Relaxed structures: CdZr on amorphous HfO2

The learned potential PET-MAD made the oxide and the electrode by melting and quenching. DFT then relaxed the atoms toward forces of 0.1 eV/Å.

A periodic stack of oxide and electrode (Cd27Hf42O84Zr27), relaxed in r2SCAN:
180
Lattice="10.5 0 0 0 10.5 0 0 0 26.816" pbc="T T T"
Hf 4.022 5.974 0.146
O 9.007 3.365 0.172
Hf 5.554 0.396 0.365
O 1.373 2.456 0.898
O 7.099 9.455 0.889
Hf 7.012 7.322 1.03
O 0.266 8.034 1.151
O 9.15 1.051 1.601
O 3.491 4.546 1.632
O 0.729 4.942 1.577
O 5.627 5.976 1.566
O 3.229 7.126 1.679
O 4.714 9.74 1.81
O 1.959 10.194 1.755
Hf 10.457 9.926 1.96
O 6.145 1.396 2.121
O 8.646 6.753 2.244
Hf 2.024 3.523 2.529
Hf 0.099 6.532 2.549
Hf 3.191 8.933 2.779
O 6.625 7.95 2.971
Hf 6.864 9.935 2.98
Hf 4.334 5.717 3.13
O 8.929 9.212 3.205
Hf 9.158 2.17 3.362
O 3.029 2.007 3.515
O 1.287 7.895 3.561
O 0.107 0.561 3.696
Hf 5.044 2.012 3.673
O 0.385 3.286 3.698
O 5.4 4.056 3.702
O 8.096 3.693 4.121
O 2.639 4.909 4.105
O 4.264 7.526 4.116
O 7.886 0.895 4.222
O 5.299 0.086 4.262
O 9.749 5.934 4.35
Hf 8.203 7.43 4.279
O 2.551 9.878 4.593
Hf 1.559 1.267 4.999
O 6.702 6.383 5.239
O 7.322 9.162 5.198
Hf 9.251 10.3 5.416
O 9.957 2.043 5.54
Hf 9.764 4.186 5.507
Hf 6.513 4.251 5.481
O 9.825 8.318 5.493
Hf 1.386 8.431 5.511
O 5.833 2.256 5.591
Hf 4.828 7.276 6.034
Hf 6.228 0.2 6.128
O 2.325 2.733 6.143
O 4.687 5.164 6.14
Hf 2.612 4.75 6.181
O 2.732 7.031 6.175
O 0.739 10.318 6.246
O 0.706 4.959 6.583
O 8.142 4.266 6.68
O 4.872 9.231 6.719
O 8.098 0.354 6.994
Cd 0.873 2.227 8.223
Cd 7.593 7.546 8.468
Cd 8.196 3.179 8.743
Cd 1.151 9.787 8.711
Zr 4.729 9.661 8.804
Zr 7.819 0.102 9.045
Cd 4.059 6.752 9.112
Cd 1.194 6.78 9.31
Cd 5.578 1.988 9.586
Cd 2.853 4.285 9.885
Cd 5.897 4.822 10.129
Cd 10.478 4.199 10.202
Cd 2.891 1.37 10.284
Zr 9.617 8.533 10.599
Zr 10.321 1.078 10.759
Cd 8.425 5.818 10.927
Zr 6.168 7.96 10.968
Zr 2.615 8.936 11.201
Zr 7.724 2.861 11.664
Cd 3.815 6.264 12.129
Zr 5.07 0.165 12.158
Zr 7.883 10.298 12.16
Zr 4.498 3.147 12.335
Zr 0.769 6.451 12.38
Zr 1.285 3.533 12.693
Zr 2.209 0.887 13.244
Cd 6.358 5.256 13.334
Zr 8.335 7.535 13.337
Zr 0.182 9.315 13.338
Cd 9.647 1.66 13.888
Cd 9.1 4.559 13.913
Zr 5.717 8.266 14.026
Zr 2.752 8.51 14.361
Zr 6.463 2.017 14.478
Cd 2.814 5.322 14.598
Zr 3.559 2.431 15.236
Zr 0.116 6.846 15.361
Zr 7.989 9.99 15.414
Zr 0.603 3.495 16.043
Cd 5.416 4.581 16.033
Zr 4.601 10.21 16.02
Zr 1.184 0.266 16.059
Zr 7.68 6.922 16.221
Cd 8.183 4.016 16.788
Cd 4.636 7.228 16.825
Cd 2.051 8.128 17.442
Cd 9.315 1.463 17.513
Zr 6.003 1.949 17.521
Cd 2.683 5.16 17.505
Cd 9.774 8.875 17.645
Cd 6.664 9.158 18.046
Cd 2.724 2.147 18.063
Zr 10.293 5.815 18.083
Cd 6.632 6.114 18.808
O 6.01 1.909 19.608
O 8.639 0.247 20.126
O 0.159 5.381 20.201
O 6.145 9.24 20.444
Hf 1.407 3.727 20.531
Hf 4.408 2.785 20.585
O 3.268 4.561 20.667
O 7.96 6.866 20.728
Hf 6.842 0.515 20.848
O 5.366 6.704 20.755
Hf 10.391 0.326 20.957
O 0.014 2.335 21.119
O 2.69 2.196 21.417
O 1.82 10.141 21.409
O 5.625 4.125 21.62
Hf 9.543 6.276 21.617
O 10.146 8.681 21.726
Hf 6.594 7.887 21.827
O 4.967 1.079 21.928
Hf 4.259 5.75 22.021
O 7.494 1.843 22.304
O 8.939 4.406 22.267
O 2.5 6.633 22.436
Hf 1.568 8.412 22.499
Hf 3.171 0.662 22.61
O 1.192 4.004 22.663
Hf 7.117 3.718 22.818
O 7.275 9.801 22.774
O 9.984 0.637 22.907
Hf 10.127 2.764 23.248
O 8.248 7.339 23.247
O 3.341 9.233 23.221
O 0.201 6.649 23.319
O 5.221 7.315 23.318
O 3.702 4.599 23.701
Hf 9.224 9.194 23.675
Hf 6.881 0.9 24.143
Hf 1.729 5.41 24.084
O 5.793 2.733 24.226
O 0.796 9.113 24.163
O 7.34 5.004 24.347
O 2.832 1.536 24.405
O 8.354 2.597 24.48
O 10.239 4.417 24.637
Hf 4.342 8.437 24.845
Hf 9.054 6.226 24.861
O 8.436 0 25.023
Hf 4.004 3.155 25.11
O 5.464 10.193 25.136
O 0.368 2.065 25.376
O 2.863 6.979 25.352
O 9.411 8.116 25.445
O 2.391 4.283 25.823
O 0.506 6.173 25.943
Hf 7.205 3.894 26.002
O 2.72 9.479 26.002
Hf 0.959 8.207 26.062
O 6.98 1.687 26.341
O 5.216 4.335 26.291
O 5.351 7.455 26.338
Hf 2.025 0.863 26.385
Hf 9.155 1.337 26.368
Hf 0.437 4.009 26.573
O 7.931 5.859 26.57
O 3.942 1.624 26.729
O 0.168 10.323 26.695

A periodic stack of oxide and electrode (Cd27Hf42O84Zr27), relaxed in r2SCAN:
180
Lattice="10.5 0 0 0 10.5 0 0 0 26.0492" pbc="T T T"
Hf 2.692 10.4 0.234
O 4.274 4.31 0.35
O 9.189 7.658 0.308
O 6.51 8.343 0.277
O 0.71 0.659 0.352
Hf 7.639 10.12 0.437
O 4.391 1.072 0.521
Hf 2.474 7.13 0.568
O 7.297 1.547 0.671
O 0.981 5.65 0.751
O 9.504 3.123 1.653
O 4.067 6.623 1.712
O 6.835 6.288 1.791
O 1.497 8.51 1.793
O 9.223 9.906 1.77
O 5.717 3.022 1.927
Hf 5.494 8.056 2.033
O 3.954 9.346 2.025
O 2.395 0.606 2.223
Hf 0.154 1.222 2.22
Hf 9.982 8.031 2.166
O 6.531 9.95 2.272
Hf 0.271 4.605 2.407
Hf 4.329 4.571 2.391
Hf 7.667 2.682 2.524
O 9.353 6.088 2.517
Hf 4.532 0.982 2.599
O 1.143 2.808 2.888
O 2.4 5.079 3.034
O 8.797 1.308 3.378
O 3.753 2.715 3.511
Hf 2.233 9.398 3.648
Hf 7.58 6.211 3.733
O 8.652 8.259 3.777
O 0.588 0.13 3.855
O 6.254 1.427 3.9
O 8.176 4.126 3.883
O 0.689 7.651 3.911
O 6.107 7.778 3.94
Hf 7.778 10.173 3.936
O 5.614 5.11 3.992
O 4.053 10.325 4.368
O 0.444 4.81 4.498
O 3.292 7.795 4.589
Hf 2.032 3.154 4.679
Hf 1.978 6.255 4.876
O 8.804 6.23 5.413
O 0.011 2.593 5.46
O 6.522 9.919 5.511
O 3.121 4.712 5.61
Hf 9.996 8.04 5.628
Hf 4.943 8.567 5.58
Hf 5.112 1.154 5.673
Hf 9.141 4.168 5.709
O 9.17 10.038 5.662
O 2.398 1.532 5.762
O 1.246 9.3 5.794
Hf 0.551 0.662 6.019
Hf 5.199 4.804 6.008
O 7.194 4.198 6.383
O 0.838 6.703 6.407
O 5.381 6.779 6.424
O 4.999 2.877 6.572
Zr 7.797 10.454 7.314
Zr 6.683 2.81 7.953
Cd 5.016 10.35 8.315
Cd 9.574 2.077 8.514
Zr 5.406 7.405 8.45
Cd 0.705 6.769 8.636
Cd 8.438 7.88 8.849
Cd 2.706 8.8 8.84
Cd 4.555 4.581 9.192
Cd 9.016 4.829 9.734
Cd 0.052 9.933 9.697
Cd 1.448 4.383 10.016
Zr 7.464 0.19 10.244
Cd 4.459 1.316 10.698
Cd 6.65 6.188 10.735
Zr 3.303 6.601 10.999
Cd 1.551 1.677 11.101
Cd 5.294 8.88 11.202
Cd 6.589 3.372 11.271
Cd 9.201 2.428 11.45
Zr 0.167 7.199 11.51
Zr 2.468 9.339 11.979
Zr 3.627 3.863 12.072
Zr 7.87 8.33 12.609
Zr 6.546 0.617 12.82
Zr 10.14 10.445 12.81
Zr 0.723 4.098 12.964
Zr 8.445 5.383 13.078
Cd 5.358 6.293 13.391
Zr 3.262 1.331 13.726
Zr 2.348 6.681 13.923
Cd 5.686 3.536 14.308
Zr 8.635 2.904 14.427
Zr 10.057 7.636 14.472
Zr 4.603 9.096 14.482
Zr 1.733 9.667 15.224
Cd 2.91 3.926 15.316
Zr 8.713 10.327 15.255
Cd 7.058 7.565 15.445
Zr 0.584 1.802 15.472
Cd 5.93 1.134 15.771
Cd 0.042 4.834 15.902
Cd 4.277 6.148 16.443
Cd 7.556 4.949 16.498
Cd 3.218 1.421 16.888
Cd 1.378 7.294 17.048
Zr 8.397 1.937 17.404
Cd 3.785 9.037 17.538
Cd 9.076 7.569 17.608
Zr 7.015 9.646 17.743
Zr 0.018 10.279 17.918
Zr 5.296 3.575 18.285
Zr 2.107 4.081 18.385
Zr 6.136 6.808 18.707
O 7.482 2.998 19.013
O 6.543 9.734 19.76
Hf 3.375 1.467 19.898
O 1.746 2.678 19.93
O 3.647 10.039 19.924
O 0.627 0.064 19.974
O 5.622 4.826 19.989
Hf 7.202 1.18 20.125
O 5.27 2.174 20.098
O 1.957 5.447 20.081
O 4.705 7.428 20.194
O 7.401 6.515 20.322
O 9.893 4.09 20.386
Hf 7.816 4.506 20.362
Hf 10.416 2.003 20.502
Hf 3.894 5.632 20.745
O 9.764 7.354 20.926
Hf 4.998 9.236 21.121
O 8.855 0.829 21.348
Hf 0.418 5.721 21.403
Hf 0.149 9.148 21.357
O 7.343 2.957 21.623
O 1.672 7.837 21.554
O 3.576 1.53 21.949
O 6.181 0.529 21.966
O 3.756 4.042 22.072
Hf 8.022 7.246 22.099
Hf 5.353 2.625 22.31
O 8.642 5.247 22.289
O 0.778 1.712 22.384
O 6.249 8.14 22.421
O 8.884 9.081 22.589
O 3.762 6.511 22.698
O 1.259 4.52 22.793
O 6.057 4.568 23.036
O 3.984 9.148 22.97
Hf 2.389 2.708 23.106
Hf 7.838 0.574 23.217
O 0.746 9.596 23.269
O 0.267 6.766 23.476
Hf 2.364 7.98 23.459
O 9.068 2.147 23.823
Hf 7.911 3.853 23.752
O 6.549 2.149 24.008
Hf 4.4 5.155 24.101
O 4.184 3.03 24.241
O 8.007 7.307 24.185
Hf 5.501 8.47 24.313
Hf 0.32 1.098 24.436
O 2.389 0.883 24.53
Hf 9.843 8.347 24.495
O 6.632 10.094 24.594
O 1.031 3.07 24.815
Hf 0.645 5.035 24.752
O 2.559 6.1 24.825
O 5.616 6.509 24.93
O 9.15 10.294 24.92
O 9.168 5.014 25.009
O 1.257 8.347 25.329
O 3.688 8.586 25.479
O 6.901 4.27 25.562
Hf 5.536 2.701 25.879
Hf 7.511 6.263 25.89

A periodic stack of oxide and electrode (Cd27Hf42O84Zr27), relaxed in r2SCAN:
180
Lattice="10.5 0 0 0 10.5 0 0 0 25.9449" pbc="T T T"
Hf 2.711 10.322 0.02
O 1.004 0.934 0.22
O 7.784 3.326 0.546
Hf 1.145 4.839 0.479
Hf 6.084 9.848 0.738
O 7.377 5.933 1.031
O 9.963 6.401 1.019
O 4.731 3.119 1.248
O 10.313 3.432 1.246
O 2.043 6.526 1.343
O 4.58 6.357 1.491
O 7.57 8.412 1.518
O 4.097 0.458 1.581
Hf 6.551 2.209 1.693
O 9.934 9.745 1.736
Hf 10.366 1.327 1.79
Hf 8.713 4.609 1.942
O 2.082 9.536 1.867
Hf 0.739 8.077 1.99
O 7.358 0.365 2.056
O 2.457 4.187 2.117
O 5.158 8.778 2.267
Hf 6.276 7.012 2.419
O 1.517 1.595 2.752
Hf 3.513 2.566 2.914
O 8.16 2.886 3.06
Hf 3.293 5.806 3.072
Hf 3.552 9.628 3.241
Hf 8.428 9.629 3.276
O 5.485 1.895 3.418
O 7.382 5.49 3.442
O 10.035 5.175 3.53
O 2.418 7.668 3.514
O 9.953 8.016 3.643
O 9.838 0.76 3.821
O 4.382 4.136 4.071
O 5.045 6.591 4.101
O 7.342 8.072 4.122
O 3.401 0.921 4.247
Hf 8.807 6.572 4.629
O 2.095 3.047 4.716
O 7.472 0.366 4.756
Hf 1.272 1.063 4.762
O 1.76 9.612 4.796
O 4.97 9.529 4.867
Hf 8.49 2.105 4.994
O 2.225 5.638 4.995
Hf 6.421 4.641 5.111
Hf 5.401 1.035 5.229
Hf 0.471 4.467 5.301
O 8.617 4.456 5.517
Hf 1.663 7.67 5.542
O 6.659 2.719 5.586
O 10.408 2.465 5.665
Hf 5.488 7.802 5.687
O 10.381 6.437 5.937
Hf 3.424 3.894 6.122
O 7.201 6.441 6.09
O 4.221 2.145 6.422
O 5.018 5.166 6.419
O 3.476 7.743 6.355
O 1.65 3.957 7.164
Zr 8.803 5.282 7.578
Cd 0.555 9.689 7.745
Cd 8.395 0.33 7.753
Zr 0.041 2.64 7.85
Zr 5.761 5.838 8.241
Cd 6.001 9.264 8.207
Zr 3.435 7.896 8.525
Cd 3.977 0.699 8.811
Cd 7.617 2.935 8.797
Zr 2.238 4.927 9.009
Cd 8.21 7.854 9.109
Cd 4.785 3.193 10.023
Zr 0.561 7.352 9.963
Cd 10.19 4.378 10.322
Cd 1.927 9.941 10.294
Zr 6.648 0.61 10.439
Cd 1.92 2.273 10.383
Cd 9.522 10.127 10.36
Zr 7.411 5.233 10.686
Cd 4.23 5.832 10.921
Cd 5.74 8.382 11.108
Cd 9.078 2.097 11.734
Cd 8.63 7.784 12.095
Cd 1.586 5.41 12.229
Zr 3.995 0.642 12.328
Zr 2.855 8.081 12.358
Zr 6.364 2.752 12.519
Zr 0.506 10.19 12.945
Cd 1.008 2.653 13
Cd 5.929 6.228 13.106
Zr 9.034 4.892 13.261
Zr 7.662 10.328 13.349
Zr 3.838 3.923 13.653
Zr 0.22 7.294 14.241
Cd 5.073 9.036 14.311
Cd 5.414 1.539 15.047
Zr 9.09 2.314 14.993
Zr 6.569 4.239 15.159
Cd 7.675 7.43 15.187
Zr 2.193 9.193 15.224
Zr 2.444 1.529 15.293
Zr 1.213 4.507 15.283
Zr 3.61 6.482 15.296
Cd 9.728 9.783 15.738
Cd 6.908 10.017 16.54
Zr 9.04 4.943 16.613
Zr 3.89 3.915 17.029
Cd 6.183 6.049 17.328
Zr 1.27 6.913 17.264
Cd 0.484 2.764 17.535
Zr 4.196 8.43 17.488
Cd 4.369 0.797 17.701
Zr 6.854 2.607 17.701
Cd 1.512 10.362 17.757
O 3.832 4.257 19.237
O 0.812 6.718 19.343
O 3.844 7.847 19.413
O 6.378 6.292 19.674
O 0.55 10.064 19.762
O 0.974 2.798 19.946
O 6.474 2.803 19.872
Hf 4.211 2.41 20.007
O 8.818 8.256 20.068
Hf 0.813 4.762 20.279
Hf 4.291 6.002 20.278
Hf 7.371 4.648 20.52
O 6.174 9.888 20.489
Hf 0.21 8.235 20.604
O 9.364 4.929 20.7
Hf 7.052 7.991 20.746
O 2.937 0.892 20.837
O 8.851 1.416 20.833
Hf 3.79 9.38 20.833
Hf 0.285 1.142 20.908
Hf 6.89 1.123 21.19
O 2.567 5.574 21.247
O 5.388 4.897 21.6
O 2.074 8.721 21.589
O 4.997 7.704 21.7
O 5.055 1.89 21.774
O 7.613 6.275 21.928
O 0.676 4.314 22.284
O 0.047 7.049 22.325
O 10.165 9.803 22.41
O 7.69 3.855 22.6
O 7.289 8.805 22.618
O 1.159 1.738 22.683
O 4.372 10.023 22.735
Hf 3.255 1.308 22.888
Hf 9.476 5.272 22.947
O 7.321 0.975 23.149
O 3.357 3.421 23.241
Hf 2.223 5.148 23.277
Hf 6.327 5.339 23.347
Hf 1.152 8.457 23.625
Hf 5.484 8.596 23.573
O 2.749 7.13 23.718
Hf 8.647 9.873 23.726
O 2.038 10.269 23.96
O 9.497 3.424 24.233
O 8.109 5.984 24.39
O 5.276 6.736 24.394
Hf 0.393 2.029 24.488
Hf 7.647 2.529 24.51
O 5.873 3.729 24.517
O 0.59 5.584 24.536
O 9.754 8.458 24.716
O 9.15 0.983 24.932
O 3.726 1.367 24.918
O 7.071 8.978 25.059
O 1.758 3.231 25.316
Hf 4.04 3.291 25.286
O 3.15 5.156 25.32
O 4.443 9.028 25.472
Hf 3.477 7.104 25.731
O 1.794 8.401 25.68
O 6.387 1.215 25.832
Hf 8.451 7.301 25.852

A periodic stack of oxide and electrode (Cd27Hf42O84Zr27), relaxed in r2SCAN:
180
Lattice="10.5 0 0 0 10.5 0 0 0 26.0633" pbc="T T T"
O 8.992 8.936 0.134
O 4.646 0.794 0.266
Hf 3.336 2.402 0.31
O 10.471 4.92 0.266
Hf 3.649 7.457 0.455
O 1.416 1.803 0.664
Hf 7.479 7.667 0.706
O 8.827 3.247 0.989
O 7.185 0.271 1.123
O 5.568 8.206 1.196
O 5.803 3.43 1.431
O 1.884 6.778 1.409
O 0.721 9.857 1.447
O 4.343 5.774 1.487
O 7.094 5.762 1.537
O 9.411 6.807 1.47
O 3.283 9.092 1.698
Hf 5.119 10.14 1.899
Hf 7.364 2.161 1.983
Hf 9.238 10.001 1.97
O 3.246 3.496 2.067
Hf 9.255 4.904 2.115
O 3.451 0.925 2.593
Hf 2.394 5.307 2.643
O 0.603 4.179 2.691
O 7.918 8.573 2.654
O 8.925 1.188 2.949
Hf 5.69 5.201 2.973
Hf 1.963 10.154 3.01
O 7.611 3.917 3.167
O 5.93 1.376 3.312
O 10.399 9.397 3.738
Hf 4.067 2.468 3.832
O 5.285 9.386 3.811
O 3.85 6.014 3.979
O 1.011 1.259 4.197
O 6.242 6.753 4.19
O 1.401 6.23 4.291
Hf 0.505 3.287 4.517
O 5.481 3.833 4.457
O 9.417 4.788 4.547
O 2.543 8.807 4.482
O 2.583 3.766 4.588
Hf 7.578 8.208 4.592
Hf 4.43 7.808 4.832
O 7.896 10.155 4.92
Hf 0.686 8.066 5.133
Hf 9.743 0.461 5.158
Hf 7.586 3.577 5.19
O 4.066 1.193 5.313
O 9.294 2.426 5.273
O 9.186 7.308 5.326
Hf 5.915 0.319 5.353
Hf 2.471 5.431 5.901
O 5.947 8.743 6.048
O 6.815 1.981 6.103
O 0.779 4.249 6.312
O 10.475 9.48 6.42
Hf 9.753 5.615 6.475
O 3.809 6.869 6.524
O 7.817 4.868 6.68
O 0.996 6.762 6.672
Cd 3.636 1.414 7.583
Cd 10.283 2.058 7.897
Zr 7.149 1.481 8.17
Zr 5.942 9.391 8.165
Zr 9.511 9.78 8.329
Zr 4.501 7.008 8.54
Zr 7.505 4.565 8.758
Cd 4.576 3.911 8.893
Cd 0.997 7.547 8.997
Cd 2.807 9.663 9.249
Cd 10.294 5.078 9.637
Cd 7.575 7.445 9.55
Zr 1.841 2.655 10.05
Zr 4.661 1.186 10.334
Cd 2.649 5.602 10.366
Zr 9.329 2.395 10.627
Zr 7.651 10.231 10.907
Cd 0.4 10.432 10.931
Cd 5.659 5.708 11.108
Zr 6.756 2.809 11.327
Zr 4.994 8.903 11.372
Cd 9.598 7.785 11.672
Cd 1.895 8.063 11.664
Cd 8.389 5.199 11.924
Zr 3.667 3.513 12.222
Zr 2.866 0.204 12.679
Zr 0.856 5.226 12.741
Cd 0.857 2.273 12.974
Zr 6.962 7.865 13.136
Zr 3.958 6.803 13.225
Zr 6.072 0.832 13.476
Zr 9.458 10.143 13.708
Zr 8.56 2.805 13.83
Zr 5.883 4.219 14.052
Cd 1.333 8.118 14.477
Zr 9.031 6.466 14.612
Zr 3.542 2.02 15.11
Cd 2.769 5.069 15.2
Zr 4.333 9.525 15.157
Zr 1.134 0.699 15.515
Cd 0.204 3.837 15.514
Cd 7.498 9.378 15.735
Cd 5.695 6.737 15.774
Zr 6.045 1.516 16.433
Cd 7.681 4.364 16.424
Zr 8.927 1.439 16.524
Cd 4.679 4.09 17.106
Cd 0.543 6.229 17.079
Zr 10.333 9.157 17.051
Cd 2.781 8.016 17.242
Cd 8.13 7.121 17.457
Cd 3.34 0.495 17.686
Cd 1.752 2.875 17.828
Cd 5.669 9.071 17.886
O 8.753 1.922 18.538
O 0.157 9.563 19.105
Hf 10.369 1.048 19.496
O 7.885 4.594 19.723
O 0.614 5.976 19.865
O 3.056 4.546 20.023
Hf 7.719 2.719 20.125
Hf 0.139 7.854 20.213
O 6.062 9.524 20.165
O 5.722 2.647 20.314
O 3.209 7.996 20.33
O 5.688 6.356 20.357
O 8.638 7.909 20.459
O 8.599 0.553 20.713
O 3.277 0.837 20.653
Hf 3.826 2.861 20.785
O 9.879 2.862 20.83
Hf 3.853 6.161 20.906
Hf 7.553 6.083 20.973
Hf 4.215 9.591 20.984
Hf 0.688 4.525 21.167
O 0.602 0.682 21.428
Hf 7.539 9.41 21.502
O 9.469 5.352 21.957
O 0.74 8.194 22.005
O 2.022 3.034 22.065
O 7.624 2.449 22.214
O 4.416 4.256 22.348
O 2.008 5.712 22.418
Hf 9.508 1.565 22.477
O 7.295 7.607 22.52
Hf 2.17 1.104 22.648
O 6.91 5.043 22.613
O 4.094 7.105 22.723
O 5.609 9.521 22.657
O 3.009 9.687 22.724
O 4.364 1.653 22.844
Hf 6 3.039 23.246
O 8.539 10.362 23.204
Hf 2.165 7.853 23.309
Hf 8.614 5.134 23.789
Hf 5.789 7.545 23.843
O 0.486 1.184 23.908
O 9.686 3.355 23.902
Hf 3.14 4.849 23.98
Hf 4.687 0.071 24.283
O 6.419 1.228 24.408
O 9.785 6.615 24.388
O 2.771 0.807 24.748
O 7.177 3.812 24.778
O 4.072 8.625 24.866
O 4.561 3.504 25.016
O 4.698 6.046 24.967
O 2.231 6.475 24.956
O 1.17 8.71 24.965
Hf 7.887 0.018 25.095
O 2.03 3.608 25.104
O 7.181 6.418 25.126
O 6.627 8.989 25.065
Hf 0.979 0.104 25.587
Hf 0.019 3.023 25.722
O 9.561 0.921 25.984
Hf 5.977 4.803 25.978
Hf 0.284 6.981 25.976

A periodic stack of oxide and electrode (Cd27Hf42O84Zr27), relaxed in r2SCAN:
180
Lattice="10.5 0 0 0 10.5 0 0 0 26.6091" pbc="T T T"
Hf 6.105 3.614 0.003
Hf 2.336 4.41 0.118
Hf 4.699 9.596 0.117
Hf 7.699 0.709 0.293
Hf 1.427 0.967 0.363
O 7.905 4.625 0.652
Hf 10.419 8.373 0.71
O 9.464 1.885 0.836
O 6.299 1.943 1.203
O 0.209 4.371 1.212
O 9.019 7.021 1.218
O 8.885 9.668 1.193
O 1.202 9.767 1.424
O 6.363 9.814 1.513
O 6.574 6.913 1.551
O 2.522 5.303 1.844
O 5.637 4.386 1.955
O 3.899 9.162 1.951
O 1.366 1.978 2.153
Hf 7.723 8.346 2.33
O 0.851 7.537 2.378
Hf 9.879 2.827 2.631
Hf 7.389 5.227 2.577
O 4.103 1.246 2.811
Hf 0.831 5.557 2.838
Hf 5.582 2.682 3.002
O 7.8 2.906 3.047
Hf 2.242 8.978 3.168
O 9.355 4.824 3.26
Hf 5.325 10.169 3.362
O 7.938 6.861 3.797
Hf 2.426 2.05 3.881
O 1.197 3.775 3.901
O 7.133 9.348 3.984
O 1.656 0.114 4.138
O 9.685 1.643 4.23
O 6.27 1.278 4.338
O 4.111 3.234 4.372
O 4.041 9.266 4.487
O 6.893 4.486 4.646
O 2.078 7.756 4.786
O 0.253 5.88 5.124
O 9.957 9.086 5.1
Hf 7.828 2.391 5.155
O 4.804 6.161 5.159
Hf 8.663 5.626 5.258
Hf 0.146 0.419 5.665
O 1.489 2.042 5.748
O 9.251 3.765 5.931
Hf 4.884 4.385 5.916
Hf 4.027 7.764 5.9
Hf 7.93 9.011 5.897
Hf 0.846 3.965 6.018
O 8.523 0.622 6.262
Hf 0.615 7.674 6.279
O 5.978 8.559 6.261
O 2.831 4.393 6.399
O 8.817 7.228 6.425
O 6.371 2.965 6.611
O 1.091 9.635 7.038
O 2.473 7.168 7.179
Zr 5.715 9.287 8.172
Zr 2.567 5.234 8.263
Zr 8.308 0.601 8.431
Zr 6.406 2.999 8.65
Cd 3.67 0.972 8.861
Cd 10.493 2.746 8.886
Zr 3.214 8.279 8.891
Zr 0.599 10.039 8.968
Zr 5.468 6.037 9.071
Cd 8.332 8.168 9.117
Cd 0.363 7.023 9.495
Cd 8.27 5.192 10.049
Cd 4.088 3.598 10.417
Cd 6.138 0.619 10.553
Cd 1.887 1.788 10.959
Cd 0.546 4.684 11.089
Zr 3.107 6.517 11.145
Zr 6.055 8.019 11.173
Cd 9.374 0.108 11.378
Cd 7.874 2.666 11.535
Cd 3.826 9.839 11.745
Cd 1.216 8.801 12.014
Zr 5.932 5.136 12.173
Zr 9.005 7.447 12.167
Cd 10.417 2.519 13.007
Zr 5.073 2.016 13.142
Zr 2.832 3.963 13.221
Cd 7.038 10.105 13.181
Cd 0.926 6.221 13.476
Zr 2.099 0.652 13.794
Zr 8.565 4.819 13.756
Zr 3.955 7.116 13.835
Cd 9.682 9.698 14.152
Zr 6.837 7.268 14.387
Zr 8.076 2.087 14.949
Zr 4.629 10.084 15
Zr 5.374 4.607 15.112
Zr 1.731 8.684 15.417
Zr 9.679 7.003 15.697
Cd 3.26 2.484 15.816
Zr 10.497 3.839 15.796
Zr 2.329 5.65 16.036
Cd 0.302 0.921 16.202
Cd 7.326 9.725 16.323
Zr 4.687 7.596 16.68
Cd 5.977 1.942 17.007
Zr 7.585 4.728 17.258
Cd 2.982 0.081 17.607
Cd 9.751 9.113 17.827
Cd 4.299 4.522 17.982
Cd 1.646 2.771 18.168
Cd 10.487 5.429 18.164
Cd 1.996 7.817 18.208
Zr 8.947 2.059 18.326
O 7.417 5.519 19.193
O 8.728 0.362 19.383
O 9.019 7.98 19.991
O 9.242 2.95 20.337
O 5.21 6.855 20.259
O 10.264 5.479 20.4
Hf 7.394 3.896 20.543
O 1.869 7.145 20.458
Hf 7.183 7.144 20.498
O 3.955 0.898 20.626
O 6.67 9.207 20.575
Hf 0.595 3.683 20.65
Hf 2.143 10.352 20.742
O 5.465 3.391 20.886
O 0.346 9.454 20.897
Hf 8.74 9.896 21.088
O 3.616 8.945 21.18
Hf 3.615 6.869 21.33
Hf 0.067 7.301 21.268
O 1.542 1.915 21.536
Hf 3.806 2.64 21.626
O 2.634 4.508 21.567
Hf 5.261 10.088 21.737
O 7.346 5.579 21.765
O 8.399 8.14 22.379
O 7.219 0.103 22.602
O 9.681 0.72 22.595
O 7.572 3.205 22.623
O 0.51 5.66 22.808
O 2.155 10.333 22.934
O 4.698 1.3 22.963
O 4.709 5.533 23.029
O 0.354 8.078 23.238
O 2.884 7.17 23.302
O 5.37 8.723 23.253
Hf 0.882 1.399 23.477
Hf 6.607 4.837 23.538
Hf 2.302 5.007 23.57
Hf 8.169 1.632 23.714
O 2.695 2.893 23.739
Hf 7.355 8.84 23.98
O 6.805 6.809 24.072
O 9.931 2.612 24.254
Hf 1.848 8.863 24.294
Hf 10.16 6.54 24.456
O 5.674 3.226 24.559
Hf 4.688 7.01 24.604
Hf 4.277 1.84 24.884
O 8.617 5.175 24.891
O 8.145 10.48 25.07
O 0.827 0.046 25.159
O 0.772 4.998 25.254
O 3.234 5.584 25.329
O 8.789 7.876 25.318
O 3.526 8.514 25.467
O 5.691 0.57 25.693
O 7.805 2.527 25.672
O 5.818 5.465 25.731
O 0.886 7.643 25.737
O 6.072 8.246 25.865
Hf 9.676 3.615 26.043
O 1.22 2.732 26.096
Hf 7.462 6.583 26.249
O 3.241 0.588 26.281
O 4.001 3.207 26.545
